Relaxed structures: amorphous Si16Sb15Se34.5Te34.5

A learned potential made each cell by melting and quenching, and set its density. DFT then relaxed only the atoms.

A cell of the glass (Sb12Se28Si13Te28), relaxed in r2SCAN-D3:
81
Lattice="14.0497 0 0 0 14.0497 0 0 0 14.0497" pbc="T T T"
Te 4.142 8.109 0.083
Te 4.636 0.256 0.282
Sb 13.797 14.02 0.334
Te 7.471 0.02 0.447
Se 11.1 1.155 0.397
Te 1.624 2.033 0.523
Te 10.093 4.886 0.958
Sb 13.387 4.896 1.294
Sb 11.608 10.134 1.338
Sb 6.901 8.198 1.366
Se 1.913 12.166 1.414
Se 6.601 3.627 1.817
Si 10.744 2.76 2.036
Te 2.086 5.003 2.254
Si 7.356 1.555 2.419
Se 12.982 7.053 2.675
Te 10.022 11.957 2.79
Te 0.086 10.98 2.902
Te 9.488 7.912 3.141
Se 2.177 8.867 3.084
Se 6.352 10.121 3.052
Te 13.166 13.753 3.085
Se 12.653 3.178 3.174
Si 1.101 6.963 3.446
Se 9.324 1.721 3.584
Si 8.558 10.131 3.739
Se 5.761 0.609 3.807
Te 5.17 6.439 3.873
Si 6.454 4.271 4.007
Te 1.694 1.196 4.481
Se 8.418 4.766 5.089
Si 5.447 2.466 5.166
Se 3.073 11.244 5.158
Sb 7.419 7.151 5.449
Se 3.283 3.019 5.573
Te 0.969 5.959 5.793
Se 8.73 10.335 6.015
Sb 8.204 12.912 6.234
Se 13.712 9.736 6.331
Sb 3.16 13.56 6.344
Te 12.36 13.363 6.37
Sb 12.962 2.107 6.471
Si 1.731 10.621 6.897
Si 0.587 7.882 7.318
Te 6.448 1.931 7.444
Se 10.902 2.873 7.866
Te 6.053 6.381 8.036
Te 10.845 7.577 8.089
Se 2.511 8.868 8.135
Se 1.59 12.532 8.115
Te 10.271 13.105 8.094
Te 6.233 12.565 8.231
Sb 7.82 4.24 8.345
Te 0.704 2.077 8.676
Sb 6.553 9.759 8.706
Te 13.242 6.765 9.189
Se 12.541 10.608 9.901
Si 11.218 2.079 9.99
Se 13.079 0.748 10.08
Si 10.847 9.101 10.065
Se 8.804 10.313 10.307
Te 3.759 6.163 10.477
Se 5.076 9.959 10.84
Se 9.756 0.642 10.955
Te 7.02 3.586 10.99
Te 4.306 2.839 11.111
Se 11.198 3.921 11.343
Te 4.407 0.113 11.61
Se 0.881 12.403 11.698
Se 7.296 7.02 11.844
Te 1.117 2.988 11.919
Si 5.132 7.869 11.85
Te 1.426 5.695 12.044
Se 10.728 8.008 12.079
Si 13.235 10.934 12.055
Si 8.578 8.868 12.164
Sb 9.481 2.598 12.78
Sb 2.453 10.837 13.2
Te 0.319 9.014 13.251
Se 11.526 11.775 13.323
Se 8.021 10.13 13.904

A cell of the glass (Sb12Se28Si13Te28), relaxed in r2SCAN-D3:
81
Lattice="14.0497 0 0 0 14.0497 0 0 0 14.0497" pbc="T T T"
Si 12.892 0.14 0.074
Te 5.632 12.47 0.083
Sb 8.558 13.289 0.1
Si 1.264 6.197 0.449
Te 6.044 8.155 0.399
Si 9.644 2.371 0.632
Se 2.229 8.211 1.007
Se 7.573 1.47 1.09
Se 2.493 4.432 1.137
Se 0.677 13.297 1.101
Se 10.074 4.374 1.431
Se 13.312 6.387 1.583
Se 12.949 9.949 1.562
Te 10.998 0.474 1.748
Te 6.274 5.541 2.001
Te 8.946 11.317 2.13
Si 0.296 8.297 2.254
Sb 6.241 10.812 2.342
Si 14.023 11.697 2.581
Se 2.141 11.207 3.244
Sb 3.636 5.571 3.271
Te 8.728 8.346 3.656
Te 5.853 13.474 3.935
Se 0.671 1.57 4.048
Te 4.211 3.072 4.346
Sb 7.844 5.738 4.421
Te 12.513 12.293 4.436
Se 0.634 8.041 4.49
Te 8.497 2.523 4.666
Si 1.944 9.838 5.127
Te 8.313 13.842 5.109
Te 10.71 8.926 5.426
Si 2.021 2.575 5.529
Te 4.512 9.427 5.54
Sb 0.786 13.428 5.582
Te 5.665 6.311 6.012
Te 4.595 12.18 6.14
Te 12.532 4.577 6.181
Se 2.134 6.111 6.76
Si 0.9 4.199 6.893
Se 1.168 10.67 7.012
Se 2.991 1.113 7.117
Si 8.395 3.013 7.157
Se 13.367 0.435 7.468
Se 9.105 5.176 7.493
Sb 8.849 9.286 7.494
Se 6.322 2.623 7.983
Si 11.049 4.087 8.186
Se 10.094 1.958 8.269
Si 1.176 1.224 8.516
Se 12.232 10.893 8.52
Te 9.765 11.686 8.636
Te 6.559 12.961 8.642
Sb 3.388 9.307 8.986
Se 0.96 3.419 9.051
Sb 5.982 6.152 9.091
Se 10.137 7.797 9.19
Se 13.994 7.762 9.223
Te 3.207 5.995 9.28
Te 4.031 12.167 9.502
Se 5.994 8.749 9.579
Si 12.048 8.933 9.665
Se 11.962 4.722 10.121
Se 1.428 0.238 10.527
Sb 7.191 2.601 10.466
Se 7.516 14.045 10.785
Sb 13.03 1.186 10.985
Si 0.415 7.987 11.45
Te 4.639 2.837 11.621
Te 2.324 9.661 11.663
Te 4.792 5.579 11.868
Te 8.372 5.856 12.073
Te 8.705 10.126 12.111
Te 12.214 8.969 12.199
Te 5.942 10.262 12.203
Te 12.101 12.844 12.168
Se 0.836 5.872 12.262
Se 10.006 2.327 12.415
Sb 10.902 4.778 12.665
Se 13.716 2.109 13.333
Sb 8.858 7.906 13.894

A cell of the glass (Sb12Se28Si13Te28), relaxed in r2SCAN-D3:
81
Lattice="14.0497 0 0 0 14.0497 0 0 0 14.0497" pbc="T T T"
Te 0.392 4.749 0.348
Sb 12.743 8.074 0.275
Si 13.917 2.292 0.442
Se 12.798 12.525 0.417
Se 10.707 6.227 0.545
Te 5.221 2.87 0.975
Se 1.555 0.965 1.178
Te 6.7 0.562 1.345
Te 4.896 12.595 1.334
Te 1.402 9.137 1.597
Se 8.382 8.98 2.012
Se 12.313 2.261 2.098
Si 10.117 7.619 2.272
Sb 12.657 4.83 2.52
Se 12.081 8.767 2.657
Te 3.988 7.75 3.041
Te 6.167 6.119 3.308
Sb 2.406 11.648 3.779
Te 8.515 2.715 4.102
Se 9.714 6.306 4.088
Te 1.239 4.876 4.163
Te 10.635 13.074 4.188
Te 4.609 9.998 4.512
Te 8.058 12.181 4.549
Sb 7.849 8.05 4.596
Sb 6.247 1.089 4.661
Te 4.554 3.376 4.908
Sb 2.061 2.075 5.036
Si 10.012 1.165 5.372
Te 0.493 10.368 5.477
Se 3.468 13.385 5.578
Te 12.19 2.435 5.724
Te 10.391 9.468 6.159
Te 0.796 6.4 6.46
Te 13.717 12.644 6.719
Si 8.668 11.201 6.822
Te 3.445 6.959 6.998
Se 7.66 6.571 7.092
Se 6.664 1.181 7.304
Si 8.866 0.722 7.407
Se 11.413 6.04 7.534
Si 9.591 7.476 7.634
Se 6.947 10.018 7.696
Te 1.577 2.723 7.753
Sb 2.172 13.175 7.892
Te 3.168 10.581 8.264
Se 9.487 12.746 8.322
Te 12.403 2.185 8.497
Sb 5.558 12.059 8.557
Te 9.634 2.554 9.008
Se 13.735 8.576 8.963
Se 5.215 4.211 9.209
Si 3.766 5.985 9.319
Si 11.892 7.252 9.408
Sb 3.837 2.035 9.552
Se 9.878 8.228 9.783
Se 1.724 5.4 10.177
Se 4.857 7.711 10.326
Si 0.545 7.279 10.648
Se 12.111 12.478 11.015
Te 5.459 11.232 11.245
Te 6.487 0.821 11.289
Se 12.663 6.174 11.275
Sb 9.241 0.848 11.619
Se 2.809 2.77 11.797
Te 1.792 12.823 11.787
Se 1.37 8.941 11.955
Te 7.915 10.579 12.124
Se 13.05 1.685 12.445
Sb 6.487 3.661 12.496
Si 13.542 13.476 12.494
Si 5.208 7.171 12.579
Se 11.014 9.439 12.845
Se 7.213 6.341 13.028
Si 11.275 11.667 13.001
Sb 3.399 0.642 13.324
Te 9.143 3.097 13.278
Se 3.411 6.042 13.511
Se 9.179 12.499 13.557
Si 2.703 8.232 13.73
Se 4.801 9.143 13.726

A cell of the glass (Sb12Se28Si13Te28), relaxed in r2SCAN-D3:
81
Lattice="14.0497 0 0 0 14.0497 0 0 0 14.0497" pbc="T T T"
Te 4.04 4.833 0.172
Se 6.525 11.811 0.364
Te 8.962 8.215 0.682
Si 0.05 12.066 1.055
Te 5.597 1.452 1.165
Si 13.905 8.353 1.295
Se 12.646 6.443 1.559
Sb 2.488 0.745 1.68
Se 2.058 8.052 1.737
Se 9.191 0.166 1.752
Te 2.478 11.89 1.809
Si 7.066 13.495 1.843
Te 13.267 0.263 1.955
Te 6.907 6.789 2.131
Se 7.114 3.191 2.385
Te 12.825 10.346 2.451
Si 8.928 2.004 3.193
Se 10.796 3.092 3.291
Te 0.967 4.211 3.26
Sb 6.221 9.295 3.34
Se 6.453 12.795 3.934
Te 4.542 5.769 4.101
Sb 1.892 6.74 4.099
Se 8.646 9.745 4.207
Sb 0.954 12.888 4.487
Se 3.03 0.35 4.554
Se 10.454 12.832 4.753
Si 8.383 11.887 4.898
Se 12.554 7.833 5.175
Se 8.057 1.604 5.343
Se 9.206 6.122 5.468
Sb 2.172 3.039 5.581
Te 5.274 7.966 5.651
Te 1.816 10.393 5.744
Te 13.595 2.066 5.798
Si 9.464 0.065 6.404
Sb 10.008 3.724 6.519
Si 10.961 6.914 6.593
Sb 12.906 9.961 6.637
Te 13.967 13.716 7.049
Se 7.994 12.44 7.1
Te 1.535 5.466 7.261
Sb 3.162 12.327 7.422
Te 5.363 1.33 7.758
Se 11.861 5.25 7.796
Te 10.108 9.02 7.85
Se 10.717 1.026 7.9
Se 5.52 5.091 7.863
Te 5.318 10.613 8.128
Si 3.43 4.571 8.571
Se 3.163 2.257 8.742
Se 13.913 8.914 8.787
Si 6.541 3.314 8.888
Se 8.7 3.816 8.912
Te 4.118 8.353 9.064
Te 11.531 12.087 9.726
Te 1.743 12.343 9.858
Sb 11.747 9.269 10.154
Se 3.059 5.589 10.622
Te 13.617 1.532 10.939
Sb 11.664 3.59 11.013
Te 6.041 2.915 11.335
Se 7.331 10.141 11.351
Te 3.874 11.816 11.475
Se 6.652 6.566 11.646
Se 13.373 5.498 11.701
Te 3.431 9.111 11.691
Se 8.479 13.698 11.687
Si 4.937 5.077 11.885
Si 10.622 12.87 11.931
Te 9.999 6.671 12.709
Si 8.123 11.731 12.765
Te 3 0.698 12.902
Se 13.849 12.111 12.898
Sb 12.289 0.481 13.136
Sb 6.181 8.609 13.142
Se 13.634 8.651 13.082
Te 1.978 3.246 13.254
Si 12.43 6.728 13.342
Te 10.712 2.873 13.519
Se 10.248 11.219 13.472

A cell of the glass (Sb12Se27Si13Te27), relaxed in r2SCAN-D3:
79
Lattice="13.9262 0 0 0 13.9262 0 0 0 13.9262" pbc="T T T"
Se 9.069 8.444 0.416
Te 3.407 1.312 0.706
Se 8.923 1.03 0.914
Te 5.908 6.882 1.044
Se 11.986 10.896 1.11
Si 3.172 12.788 1.25
Se 13.249 4.154 1.589
Te 4.856 4.373 1.594
Sb 8.447 12.537 1.652
Se 9.416 4.921 1.757
Se 12.417 7.493 1.76
Si 10.729 9.048 1.77
Se 0.977 12.919 1.851
Sb 11.17 1.512 2.081
Te 1.957 8.848 2.11
Si 11.541 5.497 2.375
Si 4.345 8.273 2.443
Se 5.823 10.028 2.579
Si 4.652 11.978 2.902
Se 6.352 13.496 2.939
Si 11.86 11.272 3.378
Se 10.142 9.822 3.868
Se 11.602 13.494 3.85
Si 9.153 4.935 4.037
Te 8.194 2.678 4.441
Sb 1.097 12.794 4.423
Se 7.879 6.777 4.453
Se 1.16 4.243 4.601
Se 11.358 5.232 4.641
Te 4.256 6.848 4.63
Se 13.578 10.6 4.71
Te 4.2 2.169 4.904
Se 3.533 11.915 4.883
Te 1.588 6.657 5.28
Si 2.266 3.034 6.213
Te 5.475 0.883 6.965
Se 0.784 1.457 7.038
Sb 8.152 6.97 7.035
Se 2.364 9.742 6.971
Te 9.477 0.145 7.09
Te 6.612 9.351 7.071
Sb 7.848 2.495 7.249
Te 11.203 8.189 7.368
Se 6.013 5.193 7.575
Sb 4.145 7.957 7.673
Se 2.881 4.039 8.155
Sb 9.505 10.462 8.391
Se 13.476 5.448 8.648
Sb 2.764 12.703 8.734
Te 0.803 8.891 8.842
Si 1.455 2.434 8.997
Te 7.79 13.058 9.041
Si 11.634 6.642 9.338
Se 9.759 5.319 9.403
Te 11.801 1.946 9.806
Si 13.656 3.607 10.019
Te 5.041 11.713 10.01
Te 6.143 5.83 10.061
Te 11.348 11.799 10.108
Te 0.93 11.245 10.316
Te 4.71 8.88 10.498
Te 8.39 8.943 10.457
Te 2.282 0.78 10.676
Se 8.084 2.505 10.718
Si 10.084 3.494 10.764
Te 12.452 7.753 11.437
Sb 9.361 13.594 11.396
Te 4.327 4.388 11.451
Se 0.468 4.039 12.153
Te 2.82 7.721 12.2
Sb 10.422 9.682 12.238
Se 10.693 4.377 12.797
Te 7.735 11.797 12.907
Te 5.724 0.96 13.184
Sb 6.403 3.663 13.239
Se 3.534 11.707 13.213
Si 12.633 3.344 13.44
Sb 1.629 9.951 13.411
Se 12.553 1.096 13.771

A cell of the glass (Sb12Se27Si12Te27), relaxed in r2SCAN-D3:
78
Lattice="13.881 0 0 0 13.881 0 0 0 13.881" pbc="T T T"
Te 5.655 11.229 0.005
Se 6.467 6.531 0.159
Se 1.047 7.25 0.219
Se 12.157 0.253 0.253
Se 12.993 4.051 0.436
Se 9.411 2.767 0.612
Sb 13.034 8.988 0.626
Se 7.933 13.08 0.691
Te 4.089 3.879 1.03
Si 2.502 8.826 1.024
Sb 6.121 1.532 1.267
Si 8.241 7.098 1.49
Se 7.911 9.3 1.941
Te 4.207 13.508 1.956
Te 0.984 10.427 2.271
Te 2.028 2.982 2.532
Te 4.241 8.032 2.63
Te 11.618 7.743 2.792
Sb 9.718 3.175 3.19
Te 8.331 5.712 3.595
Sb 9.66 10.154 3.666
Se 10.703 0.169 3.949
Se 7.573 2.011 4.134
Te 4.323 10.402 4.111
Se 7.583 12.044 4.154
Sb 3.67 0.99 4.35
Se 1.507 13.425 4.35
Te 4.982 4.882 4.535
Te 2.256 4.851 4.673
Si 8.58 0.024 4.828
Te 13.391 8.498 4.832
Se 13.317 2.576 5.176
Si 11.689 1.115 5.808
Te 8.654 8.534 5.766
Si 0.593 0.755 5.984
Sb 4.554 8.443 6.146
Se 4.728 12.944 6.104
Te 11.749 7.026 6.648
Se 12.817 13.323 6.843
Te 1.841 8.556 6.93
Sb 5.53 3.596 6.992
Te 10.153 2.5 7.184
Te 8.51 0.306 7.353
Se 2.109 1.622 7.433
Te 7.659 5.392 7.581
Te 9.003 10.447 7.736
Se 13.281 5.344 7.82
Si 3.453 13.655 7.821
Te 3.755 5.411 8.161
Te 5.309 9.881 8.461
Se 13.013 10.091 9.01
Se 1.952 12.364 8.969
Se 4.817 0.74 9.348
Sb 2.626 9.848 9.336
Sb 10.667 8.865 9.362
Sb 0.426 6.665 9.792
Si 7.006 5.663 9.969
Se 12.476 13.684 10.372
Se 4.843 5.134 10.472
Se 7.696 7.734 10.746
Te 1.262 4.188 10.848
Si 12.537 11.434 10.797
Te 6.572 11.466 11.287
Se 11.461 2.816 11.437
Se 8.215 4.356 11.421
Se 12.29 6.551 11.497
Sb 3.84 13.422 11.479
Te 10.337 10.609 11.632
Si 12.964 4.449 12.05
Sb 8.096 13.72 12.127
Te 5.748 1.59 12.34
Se 0.307 11.468 12.408
Si 13.609 13.704 12.366
Si 8.157 6.342 12.518
Te 1.75 1.252 12.657
Te 3.685 9.451 12.759
Si 11.534 2.411 13.671
Se 9.949 6.736 13.863
